Relaxed structures: P63/mmc Ru(0001) on P63mc BeO(11-20)

10 cells of Ru(0001) on 3 of BeO(11-20), with [1-100] along [1-100]; the film is strained by −0.4% and −2.9% in the plane and +0.9% along its normal. The learned potential PET-MAD placed the film on the substrate, for up to three pairs of terminations. DFT then relaxed up to 6 Å on each side of the interface, with the rest of the substrate held and the rest of the film rigid, and the same atoms of each slab alone.

The interface (Be72O72Ru60), relaxed in r2SCAN+rVV10:
204
Lattice="0 4.657 0 -13.0987 0 0 0 0 40.96" pbc="T T F"
O -10.342 0.756 6.723
O -5.976 0.756 6.723
O -1.61 0.756 6.723
O -12.526 3.904 6.724
O -8.159 3.904 6.724
O -3.793 3.904 6.724
Be -8.84 0.61 6.904
Be -4.474 0.61 6.904
Be -0.107 0.61 6.904
Be -11.024 4.052 6.904
Be -6.658 4.052 6.904
Be -2.291 4.052 6.904
O -12.561 1.551 8.019
Be -10.913 1.57 7.987
O -8.194 1.551 8.019
Be -6.546 1.57 7.987
O -3.828 1.551 8.019
Be -2.18 1.57 7.987
Be -13.096 3.09 7.987
O -10.378 3.108 8.018
Be -8.73 3.09 7.987
O -6.012 3.108 8.018
Be -4.364 3.09 7.987
O -1.646 3.108 8.018
O -10.383 0.781 9.376
Be -8.737 0.772 9.392
O -6.017 0.781 9.376
Be -4.371 0.772 9.392
O -1.651 0.781 9.376
Be -0.004 0.772 9.392
O -12.566 3.877 9.377
Be -10.92 3.886 9.393
O -8.2 3.877 9.377
Be -6.554 3.886 9.393
O -3.833 3.877 9.377
Be -2.188 3.886 9.393
O -12.566 1.552 10.714
Be -10.916 1.552 10.714
O -8.2 1.552 10.714
Be -6.549 1.552 10.714
O -3.833 1.552 10.714
Be -2.183 1.552 10.714
O -10.383 3.105 10.714
Be -8.733 3.105 10.714
O -6.016 3.105 10.714
Be -4.366 3.105 10.714
O -1.65 3.105 10.714
Be 0 3.105 10.714
O -10.383 0.776 12.058
Be -8.733 0.776 12.058
O -6.016 0.776 12.058
Be -4.366 0.776 12.058
O -1.65 0.776 12.058
Be 0 0.776 12.058
O -12.566 3.881 12.058
Be -10.916 3.881 12.058
O -8.2 3.881 12.058
Be -6.549 3.881 12.058
O -3.833 3.881 12.058
Be -2.183 3.881 12.058
O -12.566 1.552 13.403
Be -10.916 1.552 13.403
O -8.2 1.552 13.403
Be -6.549 1.552 13.403
O -3.833 1.552 13.403
Be -2.183 1.552 13.403
O -10.383 3.105 13.403
Be -8.733 3.105 13.403
O -6.016 3.105 13.403
Be -4.366 3.105 13.403
O -1.65 3.105 13.403
Be 0 3.105 13.403
O -10.383 0.776 14.747
Be -8.733 0.776 14.747
O -6.016 0.776 14.747
Be -4.366 0.776 14.747
O -1.65 0.776 14.747
Be 0 0.776 14.747
O -12.566 3.881 14.747
Be -10.916 3.881 14.747
O -8.2 3.881 14.747
Be -6.549 3.881 14.747
O -3.833 3.881 14.747
Be -2.183 3.881 14.747
O -12.566 1.552 16.091
Be -10.916 1.552 16.091
O -8.2 1.552 16.091
Be -6.549 1.552 16.091
O -3.833 1.552 16.091
Be -2.183 1.552 16.091
O -10.383 3.105 16.091
Be -8.733 3.105 16.091
O -6.016 3.105 16.091
Be -4.366 3.105 16.091
O -1.65 3.105 16.091
Be 0 3.105 16.091
O -10.384 0.772 17.437
Be -8.736 0.774 17.44
O -6.018 0.78 17.43
Be -4.368 0.779 17.434
O -1.65 0.777 17.436
Be -0.001 0.772 17.435
O -12.566 3.876 17.432
Be -10.917 3.876 17.437
O -8.201 3.879 17.437
Be -6.552 3.884 17.435
O -3.835 3.884 17.435
Be -2.186 3.882 17.439
O -12.57 1.54 18.776
Be -10.918 1.544 18.781
O -8.204 1.546 18.779
Be -6.557 1.564 18.763
O -3.836 1.558 18.767
Be -2.19 1.558 18.775
O -10.386 3.097 18.774
Be -8.739 3.097 18.778
O -6.021 3.116 18.775
Be -4.369 3.109 18.777
O -1.653 3.109 18.779
Be -0.006 3.092 18.764
Be -0.024 0.743 20.134
O -10.373 0.754 20.141
O -6.011 0.783 20.108
Be -4.374 0.775 20.128
O -1.662 0.778 20.137
O -12.561 3.873 20.114
Be -10.921 3.876 20.139
O -8.211 3.878 20.139
Be -6.572 3.915 20.133
O -3.823 3.898 20.135
Be -8.729 0.755 20.162
Be -2.182 3.901 20.16
Be -6.563 1.659 21.329
Be -0.026 2.996 21.326
O -12.542 1.542 21.389
Be -10.983 1.579 21.386
O -8.116 1.584 21.407
O -3.853 1.602 21.392
Be -2.26 1.631 21.39
O -10.397 3.045 21.411
Be -8.799 3.025 21.399
O -5.988 3.121 21.389
Be -4.428 3.069 21.379
O -1.578 3.075 21.414
Ru -12.589 1.21 23.589
Ru -7.423 1.192 23.629
Ru -4.658 1.208 23.601
Ru -6.04 3.55 23.572
Ru -0.873 3.537 23.636
Ru -11.211 3.55 23.597
Ru -9.947 1.183 23.742
Ru -3.4 3.551 23.748
Ru -2.097 1.176 23.792
Ru -8.647 3.555 23.792
Ru -11.282 2.013 25.727
Ru -6.03 2.014 25.689
Ru -12.581 4.329 25.675
Ru -4.737 4.345 25.714
Ru -8.653 2.012 25.82
Ru -3.418 2.004 25.79
Ru -0.786 2.007 25.762
Ru -9.979 4.341 25.78
Ru -7.326 4.344 25.752
Ru -2.1 4.339 25.828
Ru -12.581 1.229 27.887
Ru -9.975 1.234 27.901
Ru -7.334 1.232 27.894
Ru -4.735 1.229 27.894
Ru -2.102 1.236 27.913
Ru -11.283 3.556 27.896
Ru -8.652 3.566 27.921
Ru -6.032 3.556 27.885
Ru -3.425 3.561 27.911
Ru -0.784 3.555 27.904
Ru -11.274 2.02 30.074
Ru -8.655 2.02 30.074
Ru -6.035 2.02 30.074
Ru -3.415 2.02 30.074
Ru -0.795 2.02 30.074
Ru -12.584 4.348 30.074
Ru -9.964 4.348 30.074
Ru -7.345 4.348 30.074
Ru -4.725 4.348 30.074
Ru -2.105 4.348 30.074
Ru -12.583 1.234 32.237
Ru -9.963 1.234 32.237
Ru -7.344 1.234 32.237
Ru -4.724 1.234 32.237
Ru -2.104 1.234 32.237
Ru -11.273 3.563 32.237
Ru -8.653 3.563 32.237
Ru -6.034 3.563 32.237
Ru -3.414 3.563 32.237
Ru -0.794 3.563 32.237
Ru -11.272 2.026 34.311
Ru -8.653 2.026 34.311
Ru -6.033 2.026 34.311
Ru -3.413 2.026 34.311
Ru -0.793 2.026 34.311
Ru -12.582 4.355 34.311
Ru -9.962 4.355 34.311
Ru -7.343 4.355 34.311
Ru -4.723 4.355 34.311
Ru -2.103 4.355 34.311

The strained slab of P63/mmc Ru(0001) alone (Ru60), relaxed in r2SCAN+rVV10:
60
Lattice="0 4.657 0 -13.0987 0 0 0 0 24" pbc="T T F"
Ru -12.634 1.201 6.674
Ru -10.014 1.201 6.674
Ru -7.394 1.201 6.674
Ru -4.775 1.201 6.674
Ru -2.155 1.201 6.674
Ru -11.324 3.53 6.674
Ru -8.704 3.53 6.674
Ru -6.084 3.53 6.674
Ru -3.465 3.53 6.674
Ru -0.845 3.53 6.674
Ru -11.324 1.992 8.748
Ru -8.704 1.992 8.748
Ru -6.084 1.992 8.748
Ru -3.465 1.992 8.748
Ru -0.845 1.992 8.748
Ru -12.634 4.321 8.748
Ru -10.014 4.321 8.748
Ru -7.394 4.321 8.748
Ru -4.775 4.321 8.748
Ru -2.155 4.321 8.748
Ru -12.634 1.211 10.889
Ru -10.014 1.211 10.889
Ru -7.394 1.211 10.889
Ru -4.775 1.211 10.889
Ru -2.155 1.211 10.889
Ru -11.324 3.539 10.889
Ru -8.704 3.539 10.889
Ru -6.084 3.539 10.889
Ru -3.465 3.539 10.889
Ru -0.845 3.539 10.889
Ru -11.324 1.991 13.068
Ru -8.704 1.991 13.068
Ru -6.084 1.991 13.068
Ru -3.465 1.991 13.068
Ru -0.845 1.991 13.068
Ru -12.634 4.32 13.068
Ru -10.014 4.32 13.068
Ru -7.394 4.32 13.068
Ru -4.775 4.32 13.068
Ru -2.155 4.32 13.068
Ru -12.633 1.206 15.232
Ru -10.013 1.206 15.232
Ru -7.393 1.206 15.232
Ru -4.774 1.206 15.232
Ru -2.154 1.206 15.232
Ru -11.323 3.534 15.232
Ru -8.703 3.534 15.232
Ru -6.083 3.534 15.232
Ru -3.464 3.534 15.232
Ru -0.844 3.534 15.232
Ru -11.322 1.998 17.305
Ru -8.702 1.998 17.305
Ru -6.082 1.998 17.305
Ru -3.463 1.998 17.305
Ru -0.843 1.998 17.305
Ru -12.632 4.326 17.305
Ru -10.012 4.326 17.305
Ru -7.392 4.326 17.305
Ru -4.773 4.326 17.305
Ru -2.153 4.326 17.305
